Relaxed point defects in B12Si2Mg (Imma)

Each is one defect in a periodic cell, named by the atoms that it adds and removes. Nearby atoms may have rearranged, and its site needn't be the most stable one. Unless it was free, the lattice is the bulk crystal's, which may come from another functional.

B in place of one Mg atom (B97Mg7Si16, charge -3), loosely relaxed in r2SCAN:
120
Lattice="6.2358 0 -8.3672 -6.2358 0 -8.3672 0 10.7572 0" pbc="T T T"
B 0.028 1.717 -16.277
B -1.001 4.683 -15.35
B 0.038 6.3 -15.436
B 0.032 9.737 -15.376
B -0.923 0.485 -15.303
B 0.994 0.484 -15.302
B 0 3.195 -15.176
B -2.125 0.522 -13.881
Si 0.055 6.912 -13.577
Si 0.064 9.155 -13.497
B -1.673 6.2 -12.889
B 1.751 6.193 -12.901
B -1.664 9.909 -12.814
B 1.75 9.913 -12.822
B -1.662 4.549 -12.276
B 1.74 4.55 -12.275
B 3.153 7.15 -12.274
B -3.1 7.152 -12.257
B -1.653 0.804 -12.195
B 1.737 0.802 -12.192
B -3.102 8.968 -12.215
B 3.16 8.969 -12.224
Si 0.042 1.576 -11.558
Si 0.041 3.797 -11.626
B -3.078 0.941 -11.167
B 3.166 0.944 -11.168
B -3.075 4.419 -11.242
B 3.158 4.417 -11.246
B -2.137 5.945 -11.192
B -4.018 5.977 -11.2
B 2.209 5.962 -11.207
B 4.085 5.963 -11.201
Mg -0.92 8.033 -11.234
B -4.037 10.169 -11.137
B -2.138 10.168 -11.123
B 2.22 10.158 -11.135
B 4.112 10.18 -11.128
B 0.04 4.43 -9.755
B -0.908 5.967 -9.766
B 0.978 5.953 -9.772
B 0.04 0.947 -9.693
Mg -4.014 8.102 -9.715
Mg 2.205 8.057 -9.66
B -0.912 10.16 -9.71
B 0.982 10.178 -9.713
Si -3.062 3.817 -9.369
Si 3.135 3.815 -9.376
Si -3.075 1.575 -9.288
Si 3.153 1.573 -9.293
B -4.764 4.624 -8.802
B 4.83 4.628 -8.815
B -1.371 0.817 -8.659
B -1.368 4.562 -8.713
B 1.45 4.555 -8.696
B 0.022 7.157 -8.672
B -4.784 0.81 -8.614
B 1.454 0.825 -8.641
B 4.855 0.799 -8.619
B 0.023 8.978 -8.638
B -6.199 3.726 -8.368
B 0.046 1.779 -8.061
B 0.046 3.604 -8.092
B -4.799 6.212 -8.077
B -1.376 6.197 -8.076
B 1.454 6.199 -8.075
B 4.871 6.2 -8.065
B -4.786 9.897 -8.03
B -1.376 9.931 -8.022
B 1.455 9.928 -8.021
B 4.858 9.894 -8.029
Si -3.066 6.931 -7.409
Si 3.179 6.931 -7.39
Si -3.058 9.175 -7.355
Si 3.17 9.169 -7.345
B -0.899 0.584 -6.969
B -5.189 4.663 -6.972
B -0.896 4.795 -7.022
B 1.006 4.794 -6.996
B 0.04 6.326 -7.05
B 0.041 9.812 -7
B 1.013 0.586 -6.943
Mg -4.086 2.608 -6.641
Mg 4.05 2.615 -6.623
Mg -0.568 2.705 -5.698
B -3.972 4.833 -5.599
B -2.113 4.796 -5.592
B 2.182 4.799 -5.588
B 4.043 4.843 -5.593
B -4.031 0.524 -5.517
B -2.12 0.572 -5.536
B 2.2 0.567 -5.536
B -3.063 6.338 -5.54
B 3.13 6.345 -5.523
B -3.066 9.785 -5.486
B 3.144 9.781 -5.478
Si 0.057 6.944 -5.187
Si 0.063 9.187 -5.142
B -3.084 1.757 -4.457
B 3.17 1.757 -4.45
B -3.079 3.605 -4.496
B 3.163 3.604 -4.488
B -1.656 6.209 -4.515
B 1.736 6.21 -4.506
B -1.651 9.928 -4.458
B 1.741 9.927 -4.456
B -1.66 4.55 -3.906
B 1.753 4.557 -3.9
B -1.653 0.824 -3.844
B 1.748 0.816 -3.841
Si 0.061 3.82 -3.261
Si 0.06 1.566 -3.157
Mg -0.886 8.056 -2.836
B 0.027 4.525 -1.448
B -0.962 6.047 -1.427
B 1.018 6.031 -1.436
B 0.972 10.183 -1.354
B 0.032 0.965 -1.276
B -0.913 10.164 -1.348
B 0.023 7.163 -0.366
B 0.021 8.963 -0.304

B in place of one Mg atom (B97Mg7Si16, charge -2, atomic moments summing to 0.6 μB), loosely relaxed in r2SCAN:
120
Lattice="6.2358 0 -8.3672 -6.2358 0 -8.3672 0 10.7572 0" pbc="T T T"
B 0.041 1.707 -16.301
B -0.962 4.729 -15.393
B 0.042 6.294 -15.419
B 0.033 9.752 -15.373
B -0.923 0.51 -15.303
B 1.005 0.488 -15.301
B 1.047 4.714 -15.312
B 0.031 3.193 -15.176
B -2.124 0.534 -13.882
Si 0.062 6.919 -13.56
Si 0.063 9.162 -13.496
B -1.662 6.187 -12.884
B 1.759 6.201 -12.89
B -1.662 9.913 -12.817
B 1.754 9.913 -12.826
B -1.656 4.538 -12.26
B 1.742 4.556 -12.265
B -3.091 7.146 -12.259
B 3.159 7.154 -12.267
B -1.653 0.808 -12.196
B 1.739 0.801 -12.196
B -3.098 8.965 -12.221
B 3.163 8.972 -12.227
Si 0.045 1.566 -11.56
Si 0.046 3.799 -11.614
B -3.079 0.939 -11.169
B 3.169 0.944 -11.178
B -3.076 4.417 -11.23
B 3.162 4.422 -11.243
B -2.133 5.941 -11.186
B -4.019 5.973 -11.201
B 2.214 5.966 -11.197
B 4.093 5.967 -11.2
Mg -0.924 8.042 -11.228
B -4.036 10.166 -11.141
B -2.137 10.17 -11.124
B 2.221 10.159 -11.138
B 4.114 10.182 -11.132
B -0.91 5.966 -9.763
B 0.976 5.953 -9.769
B 0.041 0.948 -9.694
B 0.037 4.429 -9.747
Mg -4.008 8.101 -9.706
Mg 2.176 8.067 -9.65
B -0.91 10.16 -9.714
B 0.983 10.18 -9.718
Si -3.069 3.803 -9.358
Si 3.118 3.809 -9.379
Si -3.069 1.571 -9.295
Si 3.148 1.572 -9.306
B -4.781 4.589 -8.76
B 4.802 4.647 -8.818
B -1.369 0.816 -8.661
B -1.373 4.561 -8.706
B 1.443 4.556 -8.691
B 0.021 7.156 -8.671
B -4.774 0.81 -8.615
B 1.454 0.826 -8.643
B 4.852 0.807 -8.627
B 0.023 8.979 -8.641
B 6.193 3.711 -8.358
B 0.046 1.779 -8.063
B 0.042 3.602 -8.089
B -4.793 6.202 -8.084
B -1.375 6.195 -8.074
B 1.452 6.199 -8.075
B 4.864 6.211 -8.073
B -4.784 9.897 -8.031
B -1.375 9.931 -8.025
B 1.455 9.929 -8.025
B 4.855 9.907 -8.028
Si -3.063 6.93 -7.406
Si 3.174 6.937 -7.387
Si -3.056 9.174 -7.356
Si 3.17 9.177 -7.346
B -0.898 0.583 -6.973
B -0.896 4.795 -7.017
B 1.007 4.791 -6.994
B 0.041 6.327 -7.047
B 0.043 9.811 -7.005
B 1.014 0.586 -6.946
Mg 3.903 2.603 -6.704
Mg -4.058 2.613 -6.629
Mg -0.566 2.694 -5.705
B -3.97 4.84 -5.583
B -2.107 4.797 -5.589
B 2.188 4.787 -5.591
B 4.059 4.805 -5.573
B -4.025 0.525 -5.52
B -2.115 0.571 -5.54
B 2.199 0.568 -5.538
B -3.056 6.342 -5.535
B 3.144 6.326 -5.528
B -3.063 9.786 -5.489
B 3.148 9.786 -5.48
Si 0.067 6.948 -5.188
Si 0.067 9.187 -5.145
B -3.081 1.757 -4.458
B -3.077 3.607 -4.491
B 3.164 3.591 -4.479
B -1.647 6.209 -4.513
B 1.744 6.201 -4.511
B -1.647 9.929 -4.462
B 1.742 9.925 -4.46
B 3.17 1.756 -4.449
B -1.655 4.549 -3.904
B 1.755 4.552 -3.898
B -1.649 0.825 -3.849
B 1.748 0.813 -3.842
Si 0.063 3.807 -3.26
Si 0.062 1.571 -3.164
Mg -0.911 8.067 -2.883
B 0.018 4.516 -1.448
B -0.941 6.039 -1.433
B 1.003 6.004 -1.428
B -0.912 10.165 -1.351
B 0.973 10.186 -1.354
B 0.032 0.966 -1.283
B 0.024 7.161 -0.342
B 0.021 8.968 -0.294

B in place of one Si atom (B97Mg8Si15, charge -1), loosely relaxed in r2SCAN:
120
Lattice="6.2358 0 -8.3672 -6.2358 0 -8.3672 0 10.7572 0" pbc="T T T"
B -0.001 1.787 -16.477
B -0.002 3.592 -16.441
B -0.945 0.598 -15.388
B 0.946 0.595 -15.388
B -0.002 6.308 -15.393
B -0.002 9.803 -15.418
B -0.95 4.766 -15.348
B 0.951 4.766 -15.346
Mg 0.024 2.051 -13.645
Si -0.004 9.181 -13.56
Si -0.005 6.934 -13.545
B -1.688 6.182 -12.856
B 1.682 6.184 -12.856
B -1.675 9.96 -12.864
B 1.67 9.956 -12.865
B -3.104 7.167 -12.275
B 3.098 7.167 -12.274
B -3.102 8.996 -12.288
B 3.098 8.994 -12.287
B -1.57 0.869 -12.166
B 1.566 0.865 -12.166
B -1.673 4.517 -12.208
B 1.666 4.517 -12.209
B -0.001 1.522 -11.537
Si -0.002 3.614 -11.505
B -3.085 0.963 -11.225
B 3.08 0.961 -11.224
B -3.121 4.448 -11.213
B 3.114 4.45 -11.212
B -4.073 5.995 -11.172
B -2.151 5.977 -11.171
B 2.145 5.981 -11.172
B 4.069 5.994 -11.17
B -4.051 10.175 -11.191
B -2.146 10.163 -11.187
B 2.142 10.159 -11.187
B 4.047 10.175 -11.189
Mg 0.028 8.066 -11.099
B -0.004 0.968 -9.882
Mg -3.001 8.111 -9.836
Mg 3.042 8.112 -9.839
B 0.941 10.149 -9.77
B -0.951 10.151 -9.772
B -0.004 4.42 -9.717
B -0.953 5.975 -9.746
B 0.941 5.977 -9.744
Si -3.11 1.572 -9.369
Si 3.098 1.571 -9.369
Si -3.115 3.82 -9.363
Si 3.103 3.823 -9.363
B -4.815 0.827 -8.701
B -1.4 0.835 -8.743
B 1.392 0.833 -8.744
B 4.811 0.829 -8.701
B -4.819 4.552 -8.672
B -1.419 4.56 -8.679
B 1.41 4.563 -8.679
B 4.813 4.552 -8.674
B -0.005 8.979 -8.656
B -0.005 7.161 -8.65
B -0.002 1.793 -8.152
B -0.003 3.604 -8.097
B -1.424 6.206 -8.055
B 1.414 6.208 -8.054
B -4.819 9.93 -8.067
B 1.413 9.949 -8.079
B 4.813 9.931 -8.068
B -1.422 9.951 -8.08
B -4.823 6.197 -8.044
B 4.816 6.196 -8.047
Si -3.127 6.95 -7.369
Si 3.119 6.947 -7.37
Si -3.12 9.203 -7.374
Si 3.113 9.206 -7.374
B -0.004 9.837 -7.05
B -0.962 0.626 -7.036
B 0.956 0.62 -7.037
B -0.962 4.783 -6.988
B 0.954 4.787 -6.989
B -0.005 6.323 -7.033
Mg -3.328 2.788 -6.896
Mg 3.486 2.78 -6.923
Mg 0.097 2.667 -5.719
B -2.19 0.631 -5.572
B 2.182 0.63 -5.576
B -2.164 4.784 -5.552
B 2.155 4.784 -5.557
B -4.111 0.624 -5.536
B 4.105 0.63 -5.533
B -4.088 4.777 -5.542
B 4.079 4.775 -5.54
B -3.131 6.318 -5.511
B 3.123 6.317 -5.512
B -3.147 9.849 -5.525
B 3.141 9.851 -5.526
Si -0.005 6.963 -5.187
Si -0.004 9.226 -5.185
B -3.16 1.803 -4.453
B 3.156 1.805 -4.456
B 3.123 3.608 -4.454
B -1.706 6.217 -4.494
B 1.699 6.217 -4.496
B -1.72 9.959 -4.512
B 1.715 9.96 -4.514
B -3.129 3.609 -4.45
B -1.73 0.845 -3.88
B 1.722 0.847 -3.884
B -1.704 4.565 -3.863
B 1.696 4.564 -3.866
Si -0.005 1.571 -3.209
Si -0.005 3.825 -3.19
Mg 0.026 7.997 -2.714
B -0.003 0.937 -1.356
B -0.96 5.977 -1.37
B 0.951 5.978 -1.367
B -0.969 10.155 -1.395
B 0.96 10.153 -1.393
B -0.003 4.431 -1.328
B -0.004 7.152 -0.275
B -0.004 8.97 -0.293
